Relaxed crystal structures

AgMgPt2O6 (Cmmm), relaxed in r2SCAN:
{"group": "Cmmm", "cell": {"a": 7.218, "b": 10.058, "c": 3.171}, "sites": [["Ag", "2a", 0, 0, 0], ["Mg", "2b", 0.5, 0, 0], ["Pt", "4f", 0.25, 0.25, 0.5], ["O", "4j", 0, 0.3477, 0.5], ["O", "8p", 0.2221, 0.1292, 0]]}

AgMgPtO4 (Imma), relaxed in r2SCAN:
{"group": "Imma", "cell": {"a": 6.15, "b": 5.906, "c": 9.469}, "sites": [["Ag", "4a", 0, 0, 0], ["Pt", "4d", 0.25, 0.25, 0.75], ["Mg", "4e", 0, 0.25, 0.4031], ["O", "8h", 0, 0.9754, 0.2719], ["O", "8i", 0.2482, 0.25, 0.9626]]}

AgPtO3 (Cc), relaxed in r2SCAN:
{"group": "Cc", "cell": {"a": 9.604, "b": 5.444, "c": 5.461, "beta": 126.22}, "sites": [["Pt", "4a", 0, 0.2446, 0], ["Ag", "4a", 0.2728, 0.2446, 0.8091], ["O", "4a", 0.9249, 0.4815, 0.1838], ["O", "4a", 0.0758, 0.9971, 0.3239], ["O", "4a", 0.2458, 0.3707, 0.2061]]}

AgPt2O5 (C2/c), relaxed in r2SCAN:
{"group": "C2/c", "cell": {"a": 9.873, "b": 5.622, "c": 7.482, "beta": 111.74}, "sites": [["Ag", "4a", 0, 0, 0], ["Pt", "8f", 0.1249, 0.502, 0.2066], ["O", "8f", 0.9096, 0.37, 0.0623], ["O", "8f", 0.1957, 0.1827, 0.1486], ["O", "4e", 0, 0.7676, 0.25]]}

AgO (P42/mmc), relaxed in r2SCAN:
{"group": "P4_2/mmc", "cell": {"a": 3.237, "c": 5.542}, "sites": [["Ag", "2c", 0, 0.5, 0], ["O", "2e", 0, 0, 0.25]]}

AgMgO2 (P42/mmc), relaxed in r2SCAN:
{"group": "P4_2/mmc", "cell": {"a": 3.28, "c": 9.868}, "sites": [["Ag", "2a", 0, 0, 0], ["Mg", "2f", 0.5, 0.5, 0.25], ["O", "4i", 0, 0.5, 0.1408]]}

Ag2MgO3 (I-4m2), relaxed in r2SCAN:
{"group": "I-4m2", "cell": {"a": 3.256, "c": 15.479}, "sites": [["Ag", "4f", 0, 0.5, 0.0901], ["Mg", "2d", 0, 0.5, 0.75], ["O", "2a", 0, 0, 0], ["O", "4e", 0, 0, 0.1795]]}

AgMgO2 (I4/mcm), relaxed in r2SCAN:
{"group": "I4/mcm", "cell": {"a": 5.76, "c": 5.83}, "sites": [["Ag", "4c", 0, 0, 0], ["Mg", "4b", 0, 0.5, 0.25], ["O", "8h", 0.17, 0.67, 0]]}
